Relaxed structures from a DFT study of gaseous AsCl3; name: arsenic trichloride

They can include metastable forms and fragments. An ion may have rearranged or come apart. Learned potentials proposed many of the starting structures.

The neutral form of AsCl3 (1 As and 3 Cl atoms, singlet), relaxed in ωB97X-D3(BJ):
4
pbc="F F F"
As 0.058 -0.372 0.684
Cl -1.367 -1.083 -0.77
Cl 1.794 -0.259 -0.591
Cl -0.485 1.715 0.677

The cation of AsCl3 (1 As and 3 Cl atoms, charge +1, doublet), relaxed in ωB97X-D3(BJ):
4
pbc="F F F"
As 0.006 -0.129 0.501
Cl -1.393 -1.29 -0.492
Cl 1.881 -0.454 -0.319
Cl -0.494 1.872 0.31

The anion of AsCl3 (1 As and 3 Cl atoms, charge -1, doublet), relaxed in ωB97X-D3(BJ):
4
pbc="F F F"
As 0.088 -0.49 0.095
Cl -2.288 -1.042 -0.117
Cl 2.491 -0.096 0.34
Cl -0.292 1.628 -0.319
